Relaxed structures from a DFT study of these cases:
- Si on Zn's site with added H near the interface of amorphous Al2O3 on amorphous InGaZn4O7
- Si on Zn's site near the interface of amorphous Al2O3 on amorphous InGaZn4O7

They can include metastable forms and reference structures, such as a clean host or a free molecule. Learned potentials proposed many of the starting structures, and made any amorphous part.

A periodic cell (Al52Ga11HIn11O155SiZn43, charge +1), relaxed in r2SCAN:
274
Lattice="11 0 0 0 11 0 0 0 25.5228" pbc="T T T"
Al 3.624 1.337 0.025
Zn 3.573 4.343 0.097
Zn 0.559 1.325 0.188
O 5.522 3.882 0.179
Zn 2.361 6.859 0.229
O 8.584 7.748 0.196
Al 10.665 4.587 0.349
Zn 5.073 8.633 0.366
Ga 6.644 0.464 0.498
Zn 10.535 7.903 0.529
O 7.004 9.7 0.592
In 7.512 5.793 0.671
O 3.181 8.792 0.768
Zn 8.64 2.236 1.406
O 5.941 7.205 1.398
O 2.974 5.581 1.457
O 3.97 1.86 1.683
O 10.445 1.521 1.833
O 7.766 3.86 2.047
O 6.871 1.306 2.116
O 10.833 4.458 2.142
In 7.731 8.404 2.139
O 0.797 7.62 2.202
In 5.719 3.135 2.278
Zn 4.46 6.482 2.393
O 8.422 6.471 2.536
Zn 1.316 5.735 2.564
Zn 2.369 8.841 2.585
Zn 10.696 10.86 2.784
Ga 3.077 0.929 3.021
O 9.539 9.321 2.984
O 1.686 10.65 3.017
Zn 0.352 2.757 3.165
O 4.885 4.815 3.31
In 8.968 4.734 3.563
O 3.778 7.874 3.628
Zn 10.572 7.77 3.748
O 6.952 9.54 3.691
Zn 6.361 0.524 3.808
O 2.185 2.408 3.783
O 4.422 10.916 3.763
O 5.418 2.402 4.445
O 1.96 5.473 4.433
Zn 5.212 8.968 4.414
Ga 8.671 9.971 4.635
O 10.247 3.312 4.73
In 3.417 3.853 4.655
O 10.335 0.12 4.827
Zn 5.783 5.717 4.791
O 9.948 6.216 4.88
O 1.009 8.448 5.031
Zn 1.201 10.428 5.048
Zn 2.651 7.269 5.128
O 7.566 4.881 5.199
O 7.705 0.417 5.369
Zn 4.406 0.704 5.588
O 6.439 7.319 5.558
In 0.375 4.879 5.734
O 8.994 8.525 5.741
Ga 8.239 6.724 5.815
Zn 9.507 1.599 5.908
O 2.553 0.368 6.082
O 4.678 4.641 6.081
In 6.49 3.218 6.163
O 5.002 9.75 6.212
O 1.838 3.639 6.669
In 10.933 8.284 6.85
Zn 1.561 1.701 6.934
O 3.441 7.61 6.855
Zn 6.616 10.77 6.874
O 5.487 1.442 7.095
O 8.281 2.498 7.186
Zn 5.495 8.032 7.18
Zn 3.18 9.659 7.26
O 0.613 6.27 7.41
O 10.79 1.516 7.615
O 8.601 6.507 7.654
O 1.295 9.525 7.813
Zn 4.655 5.093 7.953
O 6.199 3.942 8.223
Zn 2.36 6.864 8.224
O 6.842 9.544 8.357
Ga 1.958 3.873 8.524
In 8.734 8.741 8.457
Zn 4.277 1.253 8.606
Zn 9.731 2.865 8.597
O 5.65 6.703 8.637
Zn 0.243 10.906 8.646
Zn 7.013 2.244 8.736
Zn 7.269 5.5 8.676
Zn 10.197 5.756 8.749
O 4.039 10.344 8.934
O 2.624 2.2 8.951
O 3.115 5.143 9.161
O 0.345 4.102 9.384
O 8.775 4.542 9.543
O 9.698 10.261 9.752
O 2.688 7.689 9.946
O 5.773 1.35 9.986
Zn 5.804 10.172 10.01
O 8.56 2.018 10.123
Zn 4.885 7.304 10.237
O 1.276 0.126 10.333
O 10.639 7.101 10.346
O 8.023 7.394 10.583
In 2.923 9.766 10.622
Ga 8.595 0.312 10.823
H 7.647 8.265 10.871
In 2.208 1.837 11.054
Ga 8.32 3.661 11.116
Ga 1.356 7.293 11.115
Zn 3.493 5.074 11.249
Zn 0.315 4.521 11.349
O 4.79 8.908 11.279
O 7.327 10.082 11.279
Ga 5.434 2.432 11.417
O 6.54 3.931 11.408
Zn 10.929 10.198 11.403
Si 9.4 7.045 11.458
O 3.763 3.212 11.622
O 3.576 0.412 11.81
O 9.566 5.447 11.896
O 4.918 6.198 11.919
O 1.237 8.896 11.978
O 0.61 2.76 12.074
O 1.729 5.757 12.079
O 9.67 0.346 12.349
O 9.481 8.263 12.546
Zn 6.44 5.385 12.795
O 8.52 2.826 12.861
Zn 4.747 7.887 12.987
O 5.729 1.597 13.141
Ga 10.187 2.01 13.117
Zn 7.712 9.525 13.062
Al 4.167 0.566 13.432
Zn 0.133 8.552 13.638
O 7.895 6.194 13.773
Zn 9.595 5.383 13.928
O 2.998 7.566 13.871
Ga 7.136 2.509 14.105
Zn 4.314 3.304 14.051
Al 2.03 6.087 14.096
O 6.333 8.341 14.117
O 3.203 1.71 14.25
Zn 1.574 2.753 14.188
O 6.148 4.095 14.337
O 2.726 4.447 14.254
O 0.257 6.705 14.279
O 4.243 10.015 14.336
O 0.245 1.302 14.381
O 10.545 3.819 14.387
O 7.247 10.605 14.609
O 1.253 9.672 14.766
Al 2.87 8.962 14.944
Al 7.509 7.33 15.062
Al 5.788 9.795 15.287
Al 0.388 0.033 15.518
O 7.842 1.916 15.711
O 9 7.885 15.849
O 9.744 10.453 15.921
Al 8.159 0.209 15.956
O 4.342 5.707 16.028
O 1.847 6.019 16.031
Al 10.755 3.81 16.12
Al 5.89 4.787 16.08
Al 0.223 6.73 16.106
O 4.579 3.257 16.166
Al 2.983 4.426 16.184
O 1.49 3.274 16.271
O 6.788 6.388 16.327
O 5.346 0.189 16.547
O 10.094 5.459 16.6
O 3.176 8.466 16.587
O 6.349 8.909 16.717
O 0.943 0.537 17.023
O 7.41 4.156 16.952
Al 9.734 9.007 16.961
Al 4.837 1.799 17.121
O 0.34 8.24 17.052
O 9.859 2.871 17.236
Al 3.5 6.49 17.437
Al 1.614 2.003 17.541
Al 7.975 2.541 17.524
Al 8.515 5.401 17.552
O 7.755 0.047 17.698
Al 1.928 8.692 17.842
O 3.285 1.548 17.948
Al 6.403 7.485 17.853
O 3.077 4.724 17.962
Al 6.095 10.276 17.992
O 6.175 2.354 18.198
O 4.995 6.591 18.479
O 7.768 6.619 18.614
O 2.392 7.213 18.62
O 9.479 9.446 18.665
O 1.086 2.936 18.936
O 2.219 10.067 18.857
O 8.789 1.915 19.096
Al 10.196 3.089 19.115
O 9.153 4.58 19.084
O 5.992 8.851 19.099
O 5.098 0.167 19.326
Al 8.954 0.157 19.253
Al 3.333 0.371 19.279
Al 2.506 4.183 19.52
Al 5.739 3.094 19.727
O 3.935 3.087 20.122
O 6.442 4.69 20.057
O 1.117 5.299 20.065
Al 5.178 5.926 20.107
O 0.722 8.427 20.144
Al 9.993 8.5 20.061
Al 8.183 5.622 20.169
O 10.672 0.272 20.268
Al 1.999 6.967 20.335
Al 1.173 10.158 20.439
O 9.37 6.972 20.477
O 7.755 10.813 20.549
O 3.553 5.566 20.649
Al 5.028 8.64 20.576
O 2.442 0.433 20.815
Al 6.111 0.347 20.886
O 10.518 3.051 20.955
O 3.295 8.329 20.973
O 5.915 2.075 21.159
O 5.842 7.159 21.205
Al 0.545 4.394 21.44
O 9.498 9.181 21.635
Al 10.736 1.448 21.681
O 5.274 9.989 21.656
Al 4.273 2.621 21.863
O 8.35 5.551 22.03
O 2.154 3.787 22.065
O 1.808 6.635 22.144
Al 9.02 7.304 22.193
Al 8.404 10.483 22.227
O 0.933 10.073 22.378
O 9.225 1.132 22.522
Al 3.266 5.337 22.525
Al 2.34 0.322 22.605
Al 2.953 8.075 22.744
O 3.958 1.147 22.793
O 4.698 4.082 22.823
O 6.826 0.321 22.973
O 1.057 1.622 22.954
O 10.764 4.833 22.985
O 7.627 7.928 23.026
Al 5.961 7.224 23.098
O 4.189 6.836 23.173
O 10.415 7.503 23.288
O 7.537 3.378 23.406
Al 8.929 4.592 23.356
Al 10.609 9.311 23.411
Al 5.062 10.548 23.389
Al 7.886 1.658 23.545
O 3.245 9.841 23.493
Al 0.779 6.369 23.667
Al 1.631 3.271 23.788
O 8.957 9.95 23.898
Al 6.025 4.213 24.006
O 2.28 5.109 24.123
O 5.745 8.872 24.089
O 6.515 5.875 24.212
O 1.905 7.875 24.211
Al 7.721 8.869 24.578
O 3.012 2.732 24.762
Al 2.104 9.557 25.023
O 5.047 0.392 25.082
O 0.385 3.163 25.119
O 9.058 4.744 25.133
O 0.285 9.54 25.124
O 8.008 1.445 25.266
O 2.181 0.309 25.514
O 0.353 6.157 25.461

A periodic cell (Al52Ga11HIn11O155SiZn43, charge +1), relaxed in r2SCAN:
274
Lattice="11 0 0 0 11 0 0 0 25.5228" pbc="T T T"
Al 3.632 1.364 0.012
Zn 3.568 4.404 0.046
Zn 0.548 1.315 0.144
O 5.521 3.916 0.169
O 8.562 7.759 0.175
Al 10.681 4.581 0.343
Zn 2.243 6.963 0.399
Zn 10.511 7.899 0.412
Zn 5.086 8.633 0.394
Ga 6.647 0.498 0.508
O 7.011 9.731 0.61
In 7.547 5.805 0.665
O 3.21 8.843 0.807
Zn 8.633 2.299 1.407
O 6.002 7.204 1.435
O 2.998 5.587 1.461
O 3.983 1.889 1.669
O 10.431 1.523 1.782
O 6.877 1.363 2.12
O 7.745 3.945 2.051
O 10.857 4.462 2.131
O 0.904 7.579 2.081
In 7.756 8.432 2.135
In 5.695 3.18 2.267
Zn 4.488 6.474 2.39
O 8.63 6.544 2.523
Zn 1.369 5.662 2.611
Zn 2.398 8.857 2.657
Zn 10.72 10.867 2.732
Ga 3.1 0.956 3.003
O 9.571 9.315 2.989
O 1.71 10.688 2.97
Zn 0.369 2.742 3.113
O 4.903 4.838 3.36
Zn 10.568 7.669 3.506
In 8.97 4.782 3.587
O 3.836 7.855 3.649
O 7.015 9.545 3.723
O 4.454 10.931 3.73
Zn 6.394 0.538 3.796
O 2.194 2.413 3.788
Zn 5.23 9.007 4.404
O 5.403 2.415 4.464
O 1.899 5.434 4.494
O 10.17 3.274 4.609
Ga 8.742 10.007 4.645
In 3.411 3.86 4.728
O 10.373 0.139 4.759
Zn 5.817 5.776 4.821
O 1.105 8.467 4.773
O 9.968 6.398 4.968
Zn 1.224 10.45 4.996
Zn 2.676 7.213 5.127
O 7.75 0.467 5.338
O 7.619 4.968 5.26
Zn 4.442 0.709 5.579
O 6.496 7.383 5.596
Zn 9.505 1.627 5.805
In 0.298 4.731 5.823
Ga 8.282 6.886 5.844
O 9.018 8.729 5.988
O 2.594 0.301 6.088
In 6.508 3.245 6.123
O 4.721 4.713 6.096
O 5.067 9.816 6.184
In 10.974 8.141 6.507
O 2.003 3.573 6.642
O 3.483 7.681 6.837
Zn 1.615 1.667 6.93
Zn 6.691 10.793 6.853
O 5.536 1.465 7.104
O 8.299 2.511 7.163
Zn 5.487 8.134 7.191
Zn 3.106 9.656 7.242
O 0.798 6.392 7.318
O 10.819 1.384 7.497
O 1.103 9.431 7.614
O 8.75 6.772 7.739
Zn 4.692 5.137 7.971
O 6.272 3.996 8.178
Zn 10.356 5.465 8.282
Zn 2.441 6.928 8.251
Zn 9.872 2.846 8.365
Zn 7.319 5.551 8.426
O 6.781 9.579 8.377
Ga 2.043 3.84 8.504
Zn 4.278 1.218 8.561
O 5.75 6.76 8.607
Zn 0.223 10.818 8.569
Zn 7.01 2.255 8.685
O 2.621 2.136 8.928
O 3.973 10.316 8.921
In 8.413 8.545 9.005
O 3.155 5.145 9.156
O 0.39 3.992 9.372
O 9.627 10.13 9.644
O 8.687 4.856 9.675
O 5.742 1.433 9.945
O 8.686 2.123 9.996
O 2.471 7.686 9.979
Zn 5.742 10.254 10.028
O 10.55 6.763 10.168
O 1.276 10.989 10.244
Zn 5.488 7.25 10.398
In 2.932 9.622 10.634
Ga 8.653 0.393 10.721
Si 9.15 6.091 10.678
O 7.985 7.203 10.664
In 2.208 1.722 11.003
Ga 1.137 7.207 11.095
Ga 8.336 3.515 11.206
Zn 3.51 5.121 11.231
Zn 0.483 4.357 11.335
O 4.862 8.847 11.255
O 7.245 10.418 11.256
Ga 5.405 2.47 11.411
O 6.58 3.914 11.424
Zn 10.914 10.127 11.354
O 3.72 3.207 11.56
O 3.524 0.297 11.819
O 9.561 5.016 11.88
O 4.988 6.164 11.959
O 1.042 8.768 12.011
O 0.708 2.652 12.148
O 1.699 5.73 12.08
O 9.799 0.432 12.154
O 8.454 2.613 12.895
Zn 6.513 5.365 12.851
H 8.916 7.796 12.94
Zn 4.742 7.866 13.014
O 9.253 8.711 12.954
Zn 7.556 9.706 12.996
O 5.646 1.616 13.137
Ga 10.196 1.986 13.148
Al 4.124 0.544 13.432
O 7.991 6.299 13.717
Zn 0.024 8.637 13.73
Zn 9.65 5.409 13.894
O 2.982 7.565 13.855
Zn 4.303 3.292 14.072
Al 1.996 6.089 14.072
O 6.319 8.385 14.131
Ga 7.083 2.42 14.153
Zn 1.566 2.722 14.171
O 2.715 4.446 14.239
O 0.209 6.727 14.242
O 3.178 1.692 14.254
O 0.189 1.28 14.45
O 10.5 3.782 14.361
O 6.182 4.082 14.351
O 4.218 10.01 14.356
O 7.161 10.717 14.624
O 1.255 9.681 14.818
Al 2.857 8.941 14.954
Al 7.532 7.384 15.059
Al 5.763 9.812 15.308
Al 0.361 0.018 15.582
O 7.824 1.921 15.771
O 9.04 7.813 15.923
O 9.705 10.423 15.947
Al 8.13 0.206 15.992
O 4.319 5.703 16.014
O 1.795 6.021 15.985
Al 10.737 3.782 16.099
Al 5.883 4.799 16.082
Al 0.168 6.746 16.084
O 4.576 3.254 16.157
Al 2.945 4.446 16.164
O 1.474 3.263 16.257
O 6.753 6.413 16.268
O 5.31 0.177 16.589
O 10.096 5.429 16.58
O 3.189 8.434 16.592
O 6.42 8.936 16.713
O 7.4 4.186 16.98
Al 9.73 8.991 17.005
O 0.891 0.546 17.088
Al 4.826 1.808 17.135
O 0.346 8.238 17.071
O 9.847 2.878 17.251
Al 3.515 6.495 17.437
Al 7.961 2.561 17.545
Al 1.602 2.014 17.553
Al 8.548 5.398 17.559
O 7.743 0.061 17.737
Al 6.411 7.484 17.827
O 3.051 4.736 17.943
Al 1.938 8.681 17.851
O 3.273 1.556 17.955
Al 6.094 10.284 18.016
O 6.164 2.368 18.208
O 5.02 6.561 18.455
O 7.779 6.627 18.587
O 2.418 7.213 18.633
O 9.476 9.462 18.691
O 1.085 2.96 18.941
O 2.239 10.062 18.856
O 8.778 1.937 19.12
Al 10.197 3.101 19.122
O 9.175 4.605 19.1
O 5.954 8.841 19.081
Al 8.95 0.175 19.268
Al 3.34 0.375 19.281
O 5.104 0.175 19.352
Al 2.507 4.201 19.514
Al 5.748 3.108 19.739
O 3.945 3.11 20.114
O 6.459 4.703 20.066
O 1.126 5.318 20.076
Al 5.191 5.936 20.101
O 0.732 8.435 20.143
Al 10.004 8.527 20.082
Al 8.184 5.645 20.17
O 10.68 0.281 20.274
Al 2.016 6.981 20.346
Al 1.188 10.166 20.438
O 9.345 7.012 20.482
O 3.564 5.585 20.643
Al 5.027 8.652 20.583
O 7.757 10.813 20.567
O 2.449 0.446 20.813
Al 6.115 0.36 20.91
O 10.521 3.057 20.96
O 3.3 8.346 20.988
O 5.914 2.089 21.171
O 5.856 7.171 21.195
Al 0.558 4.392 21.436
Al 10.741 1.455 21.684
O 9.534 9.208 21.663
O 5.291 9.988 21.674
Al 4.26 2.639 21.862
O 2.176 3.779 22.045
O 8.369 5.566 22.036
O 1.826 6.657 22.153
Al 9.033 7.311 22.209
Al 8.408 10.491 22.243
O 0.958 10.077 22.375
O 9.231 1.141 22.531
Al 3.282 5.349 22.519
Al 2.35 0.328 22.607
O 3.964 1.155 22.79
O 4.71 4.1 22.816
Al 2.968 8.081 22.767
O 6.832 0.332 22.984
O 1.063 1.626 22.952
O 10.781 4.836 22.977
O 7.632 7.965 23.007
Al 5.976 7.235 23.091
O 4.212 6.842 23.166
Al 8.95 4.592 23.349
O 10.436 7.512 23.301
O 7.546 3.393 23.395
Al 10.618 9.329 23.391
Al 5.067 10.558 23.401
Al 7.89 1.675 23.548
O 3.263 9.845 23.502
Al 0.82 6.369 23.675
Al 1.643 3.281 23.777
O 8.964 9.965 23.915
Al 6.037 4.234 23.998
O 2.278 5.104 24.097
O 5.761 8.877 24.115
O 6.541 5.895 24.206
O 1.941 7.869 24.253
Al 7.703 8.898 24.571
O 3.031 2.757 24.745
Al 2.13 9.571 25.034
O 5.057 0.413 25.084
O 0.397 3.166 25.105
O 9.069 4.732 25.131
O 0.302 9.557 25.108
O 8.005 1.481 25.272
O 0.341 6.149 25.437
O 2.193 0.332 25.484

A periodic cell (Al52Ga11HIn11O155SiZn43, charge +2, net moment 1 μB), relaxed in r2SCAN:
274
Lattice="11 0 0 0 11 0 0 0 25.5228" pbc="T T T"
O 2.203 0.316 0.015
Al 3.639 1.355 0.025
Zn 3.581 4.375 0.038
Zn 0.561 1.306 0.191
O 5.524 3.878 0.167
O 8.578 7.765 0.221
Al 10.695 4.575 0.341
Zn 2.321 6.918 0.314
Zn 10.544 7.894 0.401
Zn 5.107 8.648 0.405
Ga 6.659 0.501 0.521
In 7.57 5.83 0.646
O 7.02 9.732 0.638
O 3.221 8.818 0.795
Zn 8.642 2.314 1.404
O 3.023 5.584 1.449
O 6.049 7.203 1.461
O 3.979 1.893 1.685
O 10.432 1.542 1.846
O 7.761 3.989 2.038
O 6.893 1.372 2.139
O 10.861 4.464 2.141
O 0.871 7.595 2.085
In 7.758 8.454 2.182
In 5.71 3.186 2.255
Zn 4.5 6.49 2.372
Zn 1.377 5.7 2.557
O 8.75 6.611 2.629
Zn 2.35 8.867 2.608
Zn 10.666 10.898 2.827
Ga 3.075 0.958 3
O 1.678 10.693 3.007
O 9.534 9.343 3.123
Zn 0.378 2.769 3.151
O 4.932 4.859 3.345
Zn 10.486 7.628 3.464
In 8.989 4.771 3.579
O 3.828 7.889 3.598
Zn 6.389 0.575 3.831
O 2.195 2.418 3.815
O 6.986 9.539 3.785
O 4.435 10.966 3.766
O 1.967 5.466 4.443
Zn 5.172 9.063 4.377
O 5.421 2.44 4.462
O 10.239 3.373 4.707
In 3.463 3.855 4.671
Zn 5.812 5.781 4.822
O 1.082 8.45 4.777
Ga 8.696 9.988 4.771
O 10.334 0.15 4.875
Zn 1.193 10.431 5.019
O 9.987 6.417 5.112
Zn 2.706 7.254 5.067
O 7.628 4.934 5.241
O 7.695 0.452 5.41
Zn 4.354 0.703 5.607
O 6.519 7.338 5.666
In 0.406 4.833 5.755
Zn 9.489 1.623 5.924
Ga 8.244 6.693 5.947
O 2.514 0.308 6.143
O 4.714 4.694 6.093
In 6.488 3.249 6.167
O 8.983 8.739 6.227
O 4.954 9.76 6.197
In 0.001 8.045 6.498
O 1.884 3.622 6.679
O 3.392 7.623 6.839
Zn 6.548 10.792 6.854
Zn 1.558 1.7 6.963
O 5.446 1.47 7.114
O 8.268 2.537 7.178
Zn 5.423 8.065 7.188
Zn 3.047 9.619 7.264
O 0.61 6.222 7.444
O 10.766 1.502 7.608
O 1.052 9.362 7.667
O 8.658 6.612 7.821
Zn 4.674 5.093 7.976
O 6.225 3.96 8.245
Zn 2.357 6.822 8.221
O 6.705 9.583 8.358
Ga 1.973 3.858 8.543
In 8.495 8.644 8.459
Zn 0.198 10.842 8.528
Zn 4.22 1.2 8.604
Zn 9.715 2.854 8.588
Zn 6.94 2.203 8.701
O 5.671 6.723 8.651
Zn 7.262 5.498 8.821
Zn 10.247 5.699 8.841
O 2.565 2.146 8.922
O 3.909 10.302 8.916
O 3.131 5.129 9.161
O 0.354 4.076 9.405
O 9.598 10.076 9.533
O 8.77 4.49 9.61
O 2.67 7.662 9.928
O 5.718 1.293 9.989
O 8.513 1.907 10.045
Zn 5.704 10.161 10.037
O 1.181 0.034 10.242
Zn 4.836 7.274 10.249
O 10.617 7.162 10.288
O 8.015 7.419 10.577
Ga 8.544 0.179 10.67
In 2.869 9.719 10.656
H 7.621 8.287 10.895
In 2.117 1.766 11.004
Ga 8.257 3.502 11.098
Ga 1.344 7.236 11.097
O 7.302 9.972 11.225
Zn 3.482 5.032 11.308
O 4.746 8.889 11.286
Zn 10.862 10.017 11.269
Ga 5.354 2.39 11.415
O 6.503 3.863 11.409
Zn 0.279 4.483 11.404
Si 9.408 7.077 11.446
O 3.68 3.154 11.533
O 3.487 0.38 11.809
O 9.63 5.519 11.91
O 4.921 6.17 11.921
O 0.522 2.681 12.008
O 1.23 8.844 11.957
O 1.714 5.723 12.074
O 9.639 0.217 12.177
O 9.5 8.323 12.501
O 8.517 2.733 12.842
Zn 6.45 5.351 12.796
Ga 10.147 1.829 12.983
Zn 4.753 7.862 13.003
O 5.657 1.583 13.148
Zn 7.715 9.544 13.054
Al 4.08 0.564 13.436
Zn 0.141 8.572 13.646
O 7.897 6.211 13.749
Zn 9.606 5.412 13.928
O 2.997 7.567 13.867
Ga 7.111 2.466 14.11
Zn 4.294 3.267 14.106
Al 2.027 6.089 14.117
O 6.339 8.365 14.099
O 3.103 1.721 14.215
Zn 1.479 2.795 14.175
O 2.734 4.452 14.24
O 6.155 4.072 14.332
O 0.267 6.745 14.286
O 4.23 10.026 14.339
O 0.144 1.294 14.352
O 10.631 3.909 14.391
O 7.252 10.638 14.588
O 1.263 9.704 14.744
Al 2.867 8.964 14.945
Al 7.507 7.341 15.052
Al 5.788 9.819 15.275
Al 0.375 0.046 15.509
O 7.835 1.919 15.721
O 8.997 7.899 15.837
O 9.74 10.454 15.924
Al 8.157 0.211 15.966
O 4.339 5.697 16.026
O 1.843 6.014 16.031
Al 10.771 3.849 16.128
Al 5.899 4.797 16.076
Al 0.23 6.747 16.11
O 4.579 3.245 16.161
Al 2.979 4.427 16.185
O 1.497 3.277 16.272
O 6.764 6.406 16.302
O 5.356 0.202 16.54
O 10.104 5.489 16.625
O 3.175 8.466 16.583
O 6.35 8.92 16.7
O 0.945 0.559 17.001
O 7.418 4.179 16.954
O 0.345 8.258 17.047
Al 9.73 9.008 16.965
Al 4.85 1.803 17.138
O 9.858 2.909 17.231
Al 3.512 6.485 17.444
Al 1.624 2.011 17.541
Al 7.985 2.561 17.52
Al 8.543 5.396 17.575
O 7.758 0.036 17.704
Al 6.41 7.487 17.838
Al 1.934 8.695 17.843
O 3.293 1.552 17.951
O 3.083 4.724 17.963
Al 6.099 10.272 17.984
O 6.19 2.367 18.203
O 5.01 6.587 18.475
O 7.778 6.624 18.602
O 2.404 7.217 18.62
O 9.488 9.449 18.672
O 2.22 10.076 18.849
O 1.093 2.94 18.939
O 8.806 1.914 19.081
Al 10.206 3.093 19.115
O 9.162 4.585 19.108
O 5.997 8.851 19.091
O 5.108 0.167 19.32
Al 8.961 0.157 19.253
Al 3.342 0.372 19.275
Al 2.521 4.186 19.526
Al 5.759 3.104 19.735
O 3.956 3.095 20.122
O 6.46 4.7 20.068
O 1.132 5.306 20.07
Al 5.194 5.935 20.108
O 0.734 8.429 20.146
Al 10.005 8.514 20.073
Al 8.186 5.638 20.179
O 10.685 0.269 20.273
Al 2.014 6.975 20.337
Al 1.191 10.16 20.438
O 9.36 6.996 20.488
O 3.569 5.576 20.648
Al 5.047 8.647 20.579
O 7.772 10.816 20.561
O 2.463 0.436 20.813
Al 6.121 0.348 20.87
O 10.524 3.049 20.957
O 3.314 8.342 20.977
O 5.931 2.072 21.162
O 5.866 7.167 21.206
Al 0.561 4.385 21.432
Al 10.748 1.446 21.68
O 9.528 9.194 21.661
O 5.305 9.992 21.667
Al 4.286 2.625 21.863
O 8.368 5.559 22.044
O 2.174 3.78 22.05
O 1.83 6.651 22.147
Al 9.037 7.307 22.211
Al 8.413 10.49 22.242
O 0.967 10.067 22.373
O 9.243 1.133 22.537
Al 3.287 5.342 22.518
Al 2.363 0.322 22.6
O 3.979 1.149 22.798
O 4.719 4.089 22.821
Al 2.973 8.082 22.752
O 1.073 1.616 22.949
O 6.847 0.323 23.007
O 10.79 4.825 22.981
O 7.644 7.938 23.04
Al 5.98 7.23 23.102
O 4.212 6.842 23.172
Al 8.962 4.582 23.346
O 10.437 7.506 23.312
O 7.56 3.383 23.409
Al 10.626 9.326 23.389
Al 5.085 10.566 23.398
O 3.272 9.848 23.505
Al 7.906 1.664 23.559
Al 0.819 6.362 23.664
Al 1.641 3.263 23.773
O 8.972 9.955 23.918
Al 6.046 4.219 24.002
O 2.291 5.101 24.104
O 5.775 8.879 24.126
O 6.528 5.886 24.228
O 1.938 7.875 24.235
Al 7.716 8.894 24.586
O 3.022 2.736 24.75
Al 2.138 9.568 25.029
O 5.068 0.409 25.101
O 0.398 3.146 25.117
O 9.084 4.742 25.132
O 0.311 9.561 25.106
O 8.025 1.476 25.288
O 0.368 6.138 25.442
